Relaxed surfaces of PdGaSn (F-43m)

Miller indices refer to the conventional cell with roughly a = 6.2 Å. A slab's termination, or an adsorbate's site, needn't be the most stable one. Unless it was free, the lattice is the bulk crystal's, which may come from another functional.

A (111) slab (2 Ga, 2 Pd and 2 Sn atoms), relaxed in RPBE with the first 3 atoms held:
6
Lattice="4.4928 0 0 -2.2464 3.8909 0 0 0 19.7826" pbc="T T F"
Ga 2.246 1.297 6.036
Pd 0 0 6.807
Sn 0 2.594 7.724
Ga 0 0 9.564
Pd 0 2.594 10.421
Sn 2.246 1.297 11.337

A (111) slab with H added as an adsorbate (6 Ga, 1 H, 6 Pd and 6 Sn atoms), relaxed in RPBE with the first 9 atoms held:
19
Lattice="0 7.7818 0 -6.7392 3.8909 0 0 0 19.7826" pbc="T T F"
Sn -2.246 1.297 5.921
Sn -4.493 5.188 5.921
Sn 0 5.188 5.921
Pd -4.493 2.594 6.807
Pd 0 2.594 6.807
Pd -2.246 6.485 6.807
Ga 0 0 7.724
Ga -2.246 3.891 7.724
Ga -4.493 7.782 7.724
Sn -0.045 2.549 9.525
Sn -2.249 6.484 9.524
Sn -4.554 10.359 9.525
Pd -2.313 3.868 10.462
Pd -4.546 7.735 10.462
Pd -0.052 7.752 10.589
Ga -0.045 5.127 11.17
Ga -2.322 9.07 11.17
Ga -4.448 5.214 11.303
H -5.937 4.354 12.015

A (111) slab with H added as an adsorbate (6 Ga, 1 H, 6 Pd and 6 Sn atoms), relaxed in RPBE with the first 9 atoms held:
19
Lattice="0 7.7818 0 -6.7392 3.8909 0 0 0 19.7826" pbc="T T F"
Sn -2.246 1.297 5.921
Sn -4.493 5.188 5.921
Sn 0 5.188 5.921
Pd -4.493 2.594 6.807
Pd 0 2.594 6.807
Pd -2.246 6.485 6.807
Ga 0 0 7.724
Ga -2.246 3.891 7.724
Ga -4.493 7.782 7.724
Sn 0 2.569 9.523
Sn -2.222 6.497 9.524
Sn -4.518 10.388 9.524
Pd -2.247 3.887 10.469
Pd -4.492 7.778 10.469
Pd 0 0.004 10.628
Ga -4.476 5.196 11.175
Ga 0 5.17 11.166
Ga -2.264 9.087 11.175
H 0 0.088 12.259

A (111) slab with H added as an adsorbate (6 Ga, 1 H, 6 Pd and 6 Sn atoms), relaxed in RPBE with the first 9 atoms held:
19
Lattice="0 7.7818 0 -6.7392 3.8909 0 0 0 19.7826" pbc="T T F"
Sn -2.246 1.297 5.921
Sn -4.493 5.188 5.921
Sn 0 5.188 5.921
Pd -4.493 2.594 6.807
Pd 0 2.594 6.807
Pd -2.246 6.485 6.807
Ga 0 0 7.724
Ga -2.246 3.891 7.724
Ga -4.493 7.782 7.724
Sn -4.497 2.652 9.57
Sn -6.697 6.46 9.568
Sn -2.299 6.459 9.57
Pd -2.219 3.875 10.42
Pd -4.497 7.822 10.413
Pd -0.037 7.765 10.413
Ga -2.25 1.302 11.163
Ga -4.491 5.187 11.202
Ga -0.006 5.189 11.163
H -4.526 5.207 12.793

A (111) slab with OH added as an adsorbate (6 Ga, 1 H, 1 O, 6 Pd and 6 Sn atoms), relaxed in RPBE with the first 9 atoms held:
20
Lattice="0 7.7818 0 -6.7392 3.8909 0 0 0 19.7826" pbc="T T F"
Sn -2.246 1.297 5.921
Sn -4.493 5.188 5.921
Sn 0 5.188 5.921
Pd -4.493 2.594 6.807
Pd 0 2.594 6.807
Pd -2.246 6.485 6.807
Ga 0 0 7.724
Ga -2.246 3.891 7.724
Ga -4.493 7.782 7.724
Sn -4.506 2.619 9.547
Sn -2.279 6.475 9.547
Sn -6.725 6.47 9.556
Pd -2.25 3.886 10.436
Pd -4.505 7.8 10.42
Pd -0.027 7.773 10.42
Ga -2.259 1.306 11.165
Ga -0.019 5.182 11.165
Ga -4.494 5.187 11.272
O -4.681 5.282 13.112
H -3.982 4.794 13.579

A (111) slab with OH added as an adsorbate (6 Ga, 1 H, 1 O, 6 Pd and 6 Sn atoms), relaxed in RPBE with the first 9 atoms held:
20
Lattice="0 7.7818 0 -6.7392 3.8909 0 0 0 19.7826" pbc="T T F"
Ga -2.246 1.297 6.036
Ga -4.493 5.188 6.036
Ga 0 5.188 6.036
Pd 0 0 6.807
Pd -2.246 3.891 6.807
Pd -4.493 7.782 6.807
Sn -4.493 2.594 7.724
Sn 0 2.594 7.724
Sn -2.246 6.485 7.724
Ga -2.227 3.882 9.605
Ga -4.493 7.802 9.611
Ga -0.019 7.773 9.605
Pd -4.493 2.594 10.42
Pd -6.73 6.487 10.43
Pd -2.255 6.487 10.43
Sn -2.242 1.304 11.352
Sn -4.493 5.164 11.39
Sn -0.004 5.195 11.352
O -4.493 4.984 13.426
H -4.493 5.852 13.864
